Relaxed surfaces of LaAg2Al2 (P4/nmm)

Miller indices refer to the conventional cell with roughly a = 4.5 Å, c = 10.8 Å. A slab's termination, or an adsorbate's site, needn't be the most stable one. Unless it was free, the lattice is the bulk crystal's, which may come from another functional.

A (112) slab (16 Ag, 16 Al and 8 La atoms), relaxed in RPBE:
40
Lattice="6.3714 0 0 0 12.6849 0 0 0 25.2259" pbc="T T F"
Al 0 11.634 7.951
Ag 0 4.994 8.066
La 3.186 0.064 8.531
Ag 1.565 9.601 8.485
Ag 4.806 9.601 8.485
Al 1.837 3.182 8.617
Al 4.534 3.182 8.617
La 3.186 6.396 8.597
Ag 0 1.304 8.918
Al 0 7.462 8.924
Al 3.186 10.037 10.551
Ag 3.186 3.746 10.862
Al 1.552 1.647 11.098
Al 4.82 1.647 11.098
Ag 1.563 7.968 11.086
Ag 4.808 7.968 11.086
La 0 4.822 11.292
La 0 11.193 11.257
Ag 3.186 12.324 11.917
Al 3.186 6.028 12.004
Al 0 8.141 13.222
Ag 0 1.845 13.309
La 3.186 9.347 13.934
La 3.186 2.976 13.969
Ag 1.622 6.201 14.14
Ag 4.749 6.201 14.14
Al 1.634 12.522 14.128
Al 4.737 12.522 14.128
Ag 0 10.423 14.364
Al 0 4.132 14.675
Ag 3.186 0.181 16.308
Al 3.186 6.706 16.302
La 0 7.773 16.629
Al 1.348 10.987 16.609
Al 5.023 10.987 16.609
La 0 1.42 16.694
Ag 1.621 4.568 16.741
Ag 4.751 4.568 16.741
Ag 3.186 9.175 17.16
Al 3.186 2.535 17.275

A (112) slab with O added as an adsorbate (16 Ag, 16 Al, 8 La and 1 O atoms), relaxed in RPBE with the first 20 atoms held:
41
Lattice="6.3714 0 0 0 12.6849 0 0 0 25.2259" pbc="T T F"
Al 0 11.634 6.701
Ag 0 4.994 6.816
Ag 1.565 9.601 7.235
Ag 4.806 9.601 7.235
La 3.186 0.064 7.281
La 3.186 6.396 7.347
Al 1.837 3.182 7.367
Al 4.534 3.182 7.367
Ag 0 1.304 7.668
Al 0 7.462 7.674
Al 3.186 10.037 9.301
Ag 3.186 3.746 9.612
Al 1.552 1.647 9.848
Al 4.82 1.647 9.848
Ag 1.563 7.968 9.836
Ag 4.808 7.968 9.836
La 0 4.822 10.042
La 0 11.193 10.007
Ag 3.186 12.324 10.667
Al 3.186 6.028 10.754
Al 0 8.211 11.943
Ag 0 2.008 12.033
La 3.186 3.064 12.729
La 3.186 9.428 12.685
Al 1.541 12.61 12.776
Al 4.83 12.61 12.776
Ag 1.631 6.284 12.853
Ag 4.741 6.284 12.853
Ag 0 10.437 13.219
Al 0 4.251 13.44
Ag 3.186 0.335 14.854
Al 3.186 6.752 15.017
La 0 7.757 15.318
Al 1.421 11.114 15.371
Al 4.951 11.114 15.371
La 0 1.457 15.495
Ag 1.622 4.636 15.513
Ag 4.749 4.636 15.513
Ag 3.186 9.221 15.938
Al 3.186 2.602 16.026
O 0 11.903 16.265

A (112) slab with O added as an adsorbate (16 Ag, 16 Al, 8 La and 1 O atoms), relaxed in RPBE with the first 20 atoms held:
41
Lattice="6.3714 0 0 0 12.6849 0 0 0 25.2259" pbc="T T F"
Al 0 11.634 6.701
Ag 0 4.994 6.816
Ag 1.565 9.601 7.235
Ag 4.806 9.601 7.235
La 3.186 0.064 7.281
La 3.186 6.396 7.347
Al 1.837 3.182 7.367
Al 4.534 3.182 7.367
Ag 0 1.304 7.668
Al 0 7.462 7.674
Al 3.186 10.037 9.301
Ag 3.186 3.746 9.612
Al 1.552 1.647 9.848
Al 4.82 1.647 9.848
Ag 1.563 7.968 9.836
Ag 4.808 7.968 9.836
La 0 4.822 10.042
La 0 11.193 10.007
Ag 3.186 12.324 10.667
Al 3.186 6.028 10.754
Al 6.357 8.137 11.946
Ag 6.366 1.931 12.049
La 3.178 9.361 12.655
La 3.182 2.972 12.781
Ag 1.614 6.253 12.845
Al 4.829 12.543 12.815
Ag 4.742 6.229 12.893
Al 1.549 12.562 12.856
Ag 6.354 10.391 13.116
Al 6.362 4.17 13.451
Ag 3.216 0.221 14.926
Al 3.186 6.866 14.999
Al 1.342 11.046 15.315
Ag 1.642 4.76 15.42
La 6.363 7.848 15.366
Al 5.045 11.074 15.374
Ag 4.617 4.601 15.494
La 0.034 1.59 15.718
Ag 3.192 9.298 15.925
Al 3.04 2.524 16.248
O 1.564 2.175 17.124
